Relaxed structures: amorphous Ge45Sb8Se28S19

A learned potential made each cell by melting and quenching, and DFT then relaxed it at 0 K.

A cell of the glass, with its volume free (45 Ge, 19 S, 8 Sb and 28 Se atoms), relaxed in r2SCAN+rVV10:
100
Lattice="13.646 0 0 0 13.646 0 0 0 13.646" pbc="T T T"
Ge 4.974 3.766 0.021
Ge 12.03 6.114 0.316
Sb 7.705 11.905 0.29
S 4.54 9.257 0.611
Se 6.689 2.253 0.688
Se 2.9 2.897 0.767
Se 12.294 2.884 0.839
Ge 1.458 7.517 0.847
Se 4.934 5.858 1.075
Ge 9.414 0.173 1.234
S 11.474 12.74 1.347
Se 1.523 13.201 1.273
S 8.84 5.151 1.61
Se 5.47 12.724 1.61
Se 0.613 9.843 1.68
S 7.345 8.478 2.13
Se 13.356 6.551 2.277
Ge 7.569 3.48 2.53
Ge 8.544 10.484 2.538
Ge 4.489 10.617 2.512
Ge 10.907 9.558 2.583
Ge 11.586 2.469 3.101
Ge 3.828 5.149 3.138
Ge 8.521 6.755 3.111
Ge 9.265 1.745 3.16
Ge 1.989 11.355 3.208
Ge 1.394 4.436 3.676
S 3.327 7.297 3.717
Se 1.617 1.876 3.782
Ge 6.176 0.088 3.872
S 10.28 7.732 3.965
Ge 5.95 4.277 4.244
S 11.7 4.322 4.385
Ge 13.082 0.98 4.504
Ge 7.352 11.595 4.502
Ge 13.435 12.139 4.623
S 4.043 13.086 4.691
Sb 5.653 9.551 4.781
Ge 11.322 10.729 4.816
Se 7.331 6.065 5.029
S 9.263 0.854 5.2
Ge 3.579 1.557 5.327
Sb 3.103 10.579 5.918
Ge 6.063 2.463 5.973
Ge 3.936 6.878 5.962
Se 2.033 5.053 6.068
S 12.264 9.155 6.196
Ge 11.312 3.36 6.424
Sb 9.232 11.66 6.405
S 12.644 1.529 6.618
Ge 8.792 2.704 6.627
S 0.686 11.988 6.706
Sb 8.166 9.031 6.872
Se 2.384 8.472 7.216
Sb 10.393 7.107 7.331
Se 2.459 1.369 7.529
Ge 3.094 3.679 7.721
S 5.303 3.782 7.81
Se 5.921 13.17 7.787
Se 12.441 4.887 7.943
Ge 13.329 10.215 7.981
Ge 4.251 11.431 8.187
Se 8.525 5.461 8.547
Se 9.26 1.505 8.733
Se 11.492 11.805 8.894
Se 5.31 7.052 9.111
Ge 4.512 0.997 9.428
Ge 0.207 3.293 9.494
Ge 4.613 9.306 9.502
Ge 8.188 9.45 9.454
Ge 7.899 13.083 9.549
S 2.227 4.503 9.563
Ge 11.452 7.866 9.736
Ge 0.934 13.238 9.93
S 3.287 12.552 9.985
Ge 10.474 10.105 10.128
Ge 7.861 7.115 10.189
Ge 7.58 2.777 10.395
Ge 10.603 4.476 10.362
Sb 0.25 7.006 10.607
Se 6.436 10.455 10.767
Se 2.856 9.26 11.111
S 6.739 0.704 11.16
Se 11.205 0.583 11.468
Se 1.434 1.383 11.522
S 5.054 3.925 11.468
Se 13.135 4.671 11.52
Ge 4.396 6.259 11.482
Se 10.139 6.784 11.452
Se 0.043 11.379 11.763
S 9.177 3.454 12.247
Se 6.828 6.673 12.366
Se 10.196 10.519 12.503
Ge 3.939 10.902 12.59
S 13.284 7.915 12.848
Ge 11.702 12.334 12.78
Sb 3.283 0.672 13.208
Ge 10.38 1.879 13.307
Ge 6.875 9.017 13.421
Ge 1.621 11.185 13.6

A cell of the glass, with its volume free (45 Ge, 19 S, 8 Sb and 28 Se atoms), relaxed in r2SCAN+rVV10:
100
Lattice="13.7863 0 0 0 13.7863 0 0 0 13.7863" pbc="T T T"
Ge 0.747 2.187 0.205
S 4.458 3.454 0.225
Ge 7.574 12.5 0.318
Se 2.249 13.069 0.482
Ge 9.815 6.936 0.568
Se 0.856 9.451 0.778
S 12.434 12.807 1.033
S 12.728 3.364 1.145
Ge 4.846 10.436 1.071
Ge 5.436 5.379 1.255
S 11.964 6.894 1.257
Ge 4.374 13.744 1.467
Se 10.239 10.012 1.745
Se 7.559 1.865 1.804
Ge 2.507 3.075 1.97
Se 3.192 5.919 2.038
Ge 10.997 0.855 2.057
Ge 7.791 4.719 2.326
Se 8.455 7.204 2.442
Se 5.38 8.57 2.443
Ge 8.482 11.505 2.465
S 4.805 11.931 2.727
S 3.623 1.398 3.078
Ge 12.282 10.954 3.303
Ge 12.924 3.783 3.364
Sb 2.957 8.173 3.372
S 9.643 13.213 3.527
Sb 11.667 7.076 3.708
Ge 7.455 0.454 3.799
Se 0.626 12.659 3.848
Se 10.567 3.741 3.901
Ge 12.722 0.587 4.02
Se 0.156 5.754 4.077
S 13.293 8.976 4.179
S 0.284 2.31 4.567
S 5.82 4.547 4.69
Ge 3.74 3.545 4.802
Ge 8.001 10.573 4.825
Se 9.262 8.573 5.39
S 3.341 7.192 5.609
Se 2.734 10.696 5.568
Ge 11.205 11.645 5.619
Se 5.915 10.093 5.81
Ge 8.204 1.647 5.921
S 11.647 0.135 6.019
Ge 0.915 12.052 6.119
Ge 10.068 3.374 6.34
Ge 6.411 3.228 6.452
Ge 13.27 8.39 6.558
Sb 5.318 12.549 6.611
Se 4.341 2.104 6.749
Ge 2.048 8.69 6.771
Ge 9.008 11.72 6.758
Se 12.936 10.808 7.262
Se 9.135 5.402 7.362
Se 1.376 0.096 7.492
Ge 9.037 9.421 7.649
Ge 7.69 13.618 7.592
Sb 12.502 3.048 7.655
Sb 1.577 3.675 7.886
Ge 12.772 0.337 8.224
Ge 7.038 4.662 8.311
Sb 5.233 6.74 8.724
Ge 4.578 11.137 8.837
S 1.285 5.808 9
Ge 3.185 9.029 8.979
S 10.767 9.097 9.012
Ge 7.347 8.364 9.138
S 1.251 10.048 9.737
Se 11.706 4.085 9.895
Ge 10.108 0.927 9.984
Se 1.409 2.047 9.984
Ge 7.16 13.308 10.148
Se 6.494 10.357 10.161
Sb 9.565 7.212 10.336
S 9.393 12.44 10.426
S 4.763 2.766 10.468
Ge 6.914 3.542 10.522
Se 3.81 12.761 10.486
Ge 13.664 5.233 10.686
S 8.09 1.674 11.103
Ge 1.983 11.471 11.27
Se 13.571 12.538 11.269
Ge 4.512 6.322 11.355
Se 12.891 7.189 11.712
Se 2.865 7.957 11.751
Ge 1.244 3.518 11.863
Ge 3.678 4.081 11.935
Ge 7.842 5.481 11.87
Se 10.816 0.985 12.512
Se 9.451 8.546 12.609
Ge 9.758 12.472 12.732
Ge 13.124 0.288 13.032
Se 6.134 6.818 13.103
S 6.557 10.568 13.44
Sb 1.084 7.072 13.505
Ge 11.578 10.843 13.504
Ge 2.644 10.781 13.584
Se 9.195 4.645 13.747
Ge 6.24 0.804 13.754

A cell of the glass, with its volume free (45 Ge, 19 S, 8 Sb and 28 Se atoms), relaxed in r2SCAN+rVV10:
100
Lattice="13.7513 0 0 0 13.7513 0 0 0 13.7513" pbc="T T T"
Ge 7.404 3.14 0.031
Se 6.301 8.349 0.379
S 12.648 11.944 0.587
Ge 4.066 1.175 0.79
S 13.006 4.01 0.774
Ge 0.615 1.906 0.946
Ge 6.18 5.944 0.907
Se 8.348 5.11 1.287
S 5.899 2.427 1.727
S 2.668 3.003 1.83
Se 10.128 9.435 1.818
Ge 9.174 13.064 1.775
Ge 12.095 8.068 2.042
S 9.246 1.507 2.071
S 6.99 12.656 2.19
Ge 2.319 11.773 2.547
S 4.876 5.821 2.723
Ge 12.77 11.458 2.828
Ge 13.191 4.942 2.877
Se 1.496 6.063 3.066
S 11.417 6.269 3.225
Se 13.743 9.351 3.227
Se 3.784 0.027 3.334
Ge 7.213 1.18 3.281
Ge 10.497 12.036 3.591
S 0.527 12.897 3.553
Ge 3.001 2.285 3.944
Se 12.758 2.85 3.876
Ge 6.454 11.023 3.93
Sb 6.115 7.47 4.073
Se 3.33 10.345 4.597
Ge 7.193 3.409 4.664
Se 8.959 10.529 4.686
Se 7.963 5.818 5.06
Ge 0.919 2.52 5.285
S 10.632 13.473 5.37
Sb 4.598 3.773 5.476
Ge 1.615 6.682 5.469
Ge 3.874 12.439 5.538
S 6.11 12.599 5.644
Sb 4.144 7.756 6.272
S 11.017 4.305 6.385
Sb 13.305 7.962 6.547
Se 1.432 4.521 6.566
Ge 10.007 8.309 6.569
Ge 9.35 12.046 6.574
S 8.179 2.427 6.69
Se 0.664 11.08 6.773
Ge 0.392 0.872 7.104
S 7.567 8.57 7.055
Ge 2.72 13.704 7.335
Ge 4.287 1.895 7.423
Ge 7.342 6.388 7.367
Ge 12.372 5.708 7.549
Se 5.11 5.756 7.802
Se 10.58 10.456 7.87
Ge 12.57 12.32 7.918
Ge 9.705 3.598 8.048
Ge 6.646 1.508 8.198
Ge 7.664 12.957 8.22
Sb 2.289 9.943 8.433
Se 6.19 11.183 8.715
Se 10.64 7.042 8.821
Ge 0.967 2.36 9.075
Ge 8.723 5.566 9.239
Se 10.931 1.992 9.252
Ge 13.649 4.583 9.356
Se 3.349 2.804 9.456
Sb 3.272 12.391 9.682
Se 1.582 6.284 9.814
Sb 0.068 8.881 9.934
Se 7.047 2.738 10.169
Se 9.013 12.771 10.226
Se 12.854 11.529 10.32
Se 5.151 7.726 10.521
S 8.511 9.037 10.545
Ge 7.323 11.076 10.85
Ge 0.412 1.193 11.206
S 12.338 4.773 11.231
Ge 10.82 9.08 11.227
Ge 1.077 12.606 11.204
Sb 7.468 6.912 11.51
Ge 10.615 2.882 11.556
Ge 8.09 1.129 11.837
Ge 2.486 5.43 12.024
Se 5.837 0.109 12.286
Se 12.113 1.158 12.435
S 4.017 10.812 12.433
Se 1.981 2.324 12.635
Ge 4.459 8.657 12.591
Ge 0.779 9.188 12.571
Se 5.548 4.633 12.798
Se 10.579 7.23 12.768
Ge 0.077 5.384 12.88
Ge 6.244 11.565 13.168
S 2.51 7.697 13.292
S 9.372 12.347 13.433
Ge 12.834 7.566 13.527
Ge 10.863 10.595 13.503
Ge 1.272 11.529 13.557

A cell of the glass, with its volume free (45 Ge, 19 S, 8 Sb and 28 Se atoms), relaxed in r2SCAN+rVV10:
100
Lattice="13.6803 0 0 0 13.6803 0 0 0 13.6803" pbc="T T T"
Ge 10.724 10.062 0.124
Ge 8.195 3.799 0.163
Ge 11.642 13.348 0.254
S 8.671 1.593 0.817
Se 5.639 3.505 0.794
Ge 0.043 7.557 0.807
Ge 7.084 10.994 0.808
Se 1.877 12.298 0.758
Ge 13.315 11.621 1.031
Se 2.514 8.17 1.216
Se 0.891 4.448 1.435
Ge 7.562 7.343 1.435
Sb 11.703 5.192 1.732
Se 4.899 10.686 1.788
Ge 5.608 5.63 2.038
Se 10.578 8.515 2.019
Se 8.869 5.247 2.148
Ge 10.303 0.634 2.206
Ge 6.47 1.419 2.2
Ge 0.373 2.022 2.158
Ge 8.893 12.131 2.229
Se 11.783 2.775 2.849
Ge 3.405 6.594 2.861
Ge 10.607 10.6 3.235
Se 12.998 11.214 3.352
S 7.487 8.423 3.547
Ge 1.408 5.361 3.629
Ge 5.661 9.694 3.78
Se 3.968 0.93 3.923
S 7.272 2.678 4.06
Ge 6.023 4.534 4.187
Sb 2.442 11.561 4.337
Se 8.061 12.938 4.427
S 13.439 6.616 4.543
Ge 4.078 8.112 4.708
Se 1.629 3.426 4.934
Ge 4.026 3.147 4.958
Ge 9.749 6.806 5.247
Se 10.24 4.357 5.269
Ge 6.266 11.561 5.285
Se 2.202 9.238 5.641
Ge 7.26 6.103 5.68
Se 10.182 10.318 5.659
Ge 4.772 13.391 5.834
S 11.415 0.821 6.036
S 1.237 12.702 6.135
Se 5.295 7.274 6.589
Sb 12.638 10.182 6.582
Sb 6.671 1.452 6.708
Ge 13.219 6.077 6.759
Ge 10.033 12.838 6.92
S 4.59 2.791 7.134
Ge 11.614 4.162 7.189
Se 7.665 4.522 7.548
Ge 3.031 12.738 7.496
S 1.633 5.866 7.59
S 9.918 7.365 7.647
Se 6.562 10.572 7.572
Se 1.072 2.034 7.869
Ge 12.128 1.77 7.979
Ge 12.174 7.94 8.034
Sb 3.822 10.224 8.239
Se 12.191 12.132 8.345
Ge 9.78 5.229 8.6
Ge 5.572 5.216 8.861
S 6.062 0.311 8.971
Ge 1.201 4.192 8.997
Ge 7.747 12.172 9.137
Se 9.277 1.923 9.362
Ge 2.38 0.555 9.468
S 1.279 9.466 9.624
Se 9.599 10.016 9.813
Se 6.901 7.254 9.911
S 12.909 4.577 9.956
Ge 12.998 8.555 10.448
Se 2.982 4.265 10.526
Ge 11.719 10.975 10.471
S 4.158 11.304 10.54
Ge 11.39 1.657 10.603
S 6.531 4.034 10.772
S 0.813 13.189 10.773
Sb 7.107 1.623 10.886
Ge 3.972 1.995 10.891
Sb 8.651 5.643 11.131
Ge 6.466 11.22 11.144
S 3.747 7.76 11.289
Ge 2.496 9.825 11.666
Se 10.679 13.017 11.698
Sb 9.55 8.488 11.917
Ge 0.02 4.354 12.199
Ge 5.824 7.148 12.222
S 0.634 6.746 12.302
Ge 7.095 9.284 12.638
Ge 1.357 0.258 12.809
Se 11.301 4.618 12.915
Ge 2.911 6.312 12.972
Se 6.406 12.776 12.989
Se 3.146 1.681 13.154
S 13.096 9.742 13.413
S 13.179 1.385 13.509

A cell of the glass, with its volume free (45 Ge, 19 S, 8 Sb and 28 Se atoms), relaxed in r2SCAN+rVV10:
100
Lattice="13.6877 0 0 0 13.6877 0 0 0 13.6877" pbc="T T T"
S 6.883 9.973 0.198
Se 4.562 5.178 0.738
Ge 9.907 3.064 1.004
S 7.741 3.72 1.091
Ge 6.982 7.657 1.167
Se 3.392 9.026 1.229
Ge 10.907 6.573 1.286
Se 7.496 13.458 1.443
Ge 9.745 0.602 1.641
S 13.678 11.179 1.573
Se 13.204 1.09 1.717
Ge 1.697 1.871 1.788
Ge 9.956 10.073 1.794
Ge 7.64 11.159 2.167
Se 12.897 7.723 2.36
Se 3.065 13.686 2.442
Se 11.108 4.449 2.545
Se 9.132 7.96 2.612
Ge 3.888 4.608 2.92
Ge 12.244 10.04 2.863
Ge 1.695 11.789 2.97
Ge 7.356 3.583 3.248
Se 1.669 3.794 3.249
Ge 3.315 9.871 3.549
Se 10.595 13.049 3.486
Se 5.177 2.691 3.568
Ge 5.736 10.848 3.882
Ge 1.277 7.244 4.1
S 4.069 6.447 4.172
Sb 12.593 0.854 4.264
Se 7.839 5.615 4.371
S 8.608 2.169 4.476
S 0.482 12.533 4.854
S 6.139 9.04 5.219
Se 5.876 12.9 5.164
Ge 11.757 6.347 5.336
Ge 12.779 10.634 5.254
Se 9.299 10.63 5.507
Ge 2.748 1.611 5.837
Ge 8.978 4.004 5.755
S 0.388 5.845 5.848
Se 1.002 9.253 5.777
Ge 5.091 6.051 6.289
Se 11.173 4.162 6.476
Ge 6.023 2.405 6.55
Ge 7.978 8.934 6.561
Se 11.412 13.492 6.799
S 0.677 2.148 6.902
Se 3.924 3.729 6.947
Sb 7.614 12.704 7.119
Ge 11.154 10.958 7.213
S 11.604 7.839 7.319
Sb 3.764 11.107 7.402
Se 7.497 4.079 7.595
Ge 0.521 7.448 7.728
Se 3.408 7.404 7.727
Ge 3.637 0.101 7.866
Ge 0.046 13.645 8.021
Sb 9.695 6.775 8.436
Ge 2.104 2.795 8.698
Sb 6.294 10.597 8.682
Ge 10.298 1.378 8.762
Sb 6.055 0.756 8.919
Se 0.263 10.606 9.349
Se 0.886 4.934 9.556
Ge 2.625 10.575 9.733
S 2.396 0.505 9.78
S 9.688 12.944 9.794
S 6.272 6.342 9.884
Se 12.629 1.253 9.991
Ge 7.864 2.567 10.012
Ge 4.042 6.91 10.009
Se 9.358 8.789 10.079
Se 10.617 4.968 10.153
Ge 6.358 12.456 10.681
S 13.108 7.794 10.833
Ge 12.711 5.624 11.035
Ge 11.722 12.834 10.959
Se 4.308 3.371 11.062
Ge 7.116 8.279 11.217
Ge 2.608 12.47 11.247
Ge 2.658 5.232 11.288
Ge 3.406 8.895 11.351
Ge 6.601 4.462 11.46
Ge 13.193 10.795 11.785
Ge 8.508 12.833 11.942
S 7.969 1.468 12.182
Ge 10.251 2.375 12.23
Ge 10.392 7.743 12.445
S 0.869 12.543 12.576
Sb 1.081 8.345 12.713
Sb 4.698 12.847 12.771
S 8.128 6.893 12.893
Se 12.981 4.706 13.126
Se 11.123 0.254 13.187
Ge 4.6 10.201 13.243
S 10.409 9.959 13.291
S 2.189 2.407 13.402
Ge 4.523 2.7 13.563
Ge 1.575 5.675 13.649

A cell of the glass, with its volume free (45 Ge, 19 S, 8 Sb and 28 Se atoms), relaxed in r2SCAN+rVV10:
100
Lattice="13.6868 0 0 0 13.6868 0 0 0 13.6868" pbc="T T T"
Sb 12.753 3.49 0.021
Ge 1.575 9.303 0.081
Ge 3.368 4.102 0.387
Ge 6.132 13.061 0.39
S 5.582 4.531 0.495
Sb 2.529 6.697 0.523
Ge 5.558 9.83 0.848
Ge 3.332 10.867 0.837
Ge 13.622 5.912 0.876
Se 11.137 11.426 0.894
Se 9.897 7.897 1.033
S 0.779 2.112 1.264
Se 9.027 3.942 1.37
Se 5.677 1.351 1.663
Sb 13.309 9.838 1.748
S 6.858 11.436 1.745
Ge 11.983 7.419 2.059
S 9.168 0.264 2.206
Ge 13.564 0.105 2.269
Ge 7.861 2.024 2.307
Ge 11.281 3.623 2.35
Se 5.935 7.96 2.297
Sb 2.476 3.403 2.851
Ge 3.687 7.23 2.952
S 3.045 11.645 2.973
Se 0.851 5.46 3.147
Ge 7.714 5.165 3.317
Ge 11.833 1.458 3.564
Ge 1.291 10.417 3.767
Ge 11.467 5.623 3.922
Se 4.4 5.225 4.161
Se 9.766 11.281 4.161
Ge 8.385 13.28 4.291
Sb 1.639 0.292 4.372
S 7.751 2.854 4.378
S 9.364 6.181 4.499
Ge 2.264 8.331 4.738
Se 13.618 2.462 4.922
Ge 5.917 12.361 5.162
S 12.147 8.732 5.303
Sb 13.483 11.988 5.29
Ge 10.213 0.994 5.468
Ge 5.523 2.54 5.493
Ge 0.27 7.219 5.987
Ge 12.141 4.06 6.063
Ge 2.681 5.377 6.185
S 4.014 8.976 6.152
Ge 9.728 11.333 6.499
S 5.62 0.484 6.567
S 10.245 2.918 6.69
Ge 3.973 11.25 6.771
Se 2.789 2.937 6.907
Ge 5.756 7.336 6.91
S 7.439 11.271 6.899
Ge 10.97 9.3 7.085
Ge 1.494 11.211 7.147
Se 6.73 3.621 7.423
Se 9.239 7.699 7.426
Se 10.815 13.246 7.381
Ge 8.108 1.403 7.914
Ge 0.675 8.951 7.872
S 4.048 6.046 7.97
Se 13.135 4.771 8.196
Ge 1.118 3.107 8.635
Se 13.53 1.102 8.72
Ge 6.986 12.597 8.836
S 12.323 9.435 8.86
Ge 1.266 12.859 8.933
Ge 4.735 3.894 9.004
Se 5.939 8.405 9.178
Ge 8.264 8.674 9.369
Sb 4.603 11.312 9.435
Se 3.356 0.026 9.51
Ge 8.756 4.614 9.715
Se 2.02 8.315 9.772
Se 8.686 10.991 9.916
S 8.645 2.248 10.118
Ge 11.192 6.666 10.223
Se 1.951 4.189 10.615
Ge 11.026 2.343 10.735
Se 6.501 5.097 10.802
S 11.621 12.091 10.825
Ge 0.156 11.709 10.859
S 9.144 7.62 11.136
Ge 0.657 9.301 11.447
S 5.126 1.878 11.538
Se 10.396 4.654 11.745
Se 12.742 7.602 12.113
Sb 2.805 2.23 12.174
Se 7.635 13.257 12.301
Se 4.145 7.479 12.375
S 6.366 9.653 12.437
Ge 6.8 3.184 12.46
Ge 8.329 10.889 12.478
Ge 10.575 9.386 12.814
Ge 11.891 12.942 12.872
Se 0.575 13.005 12.861
Se 10.674 1.259 13.075
Ge 6.35 6.579 13.082
Se 3.928 12.729 13.201
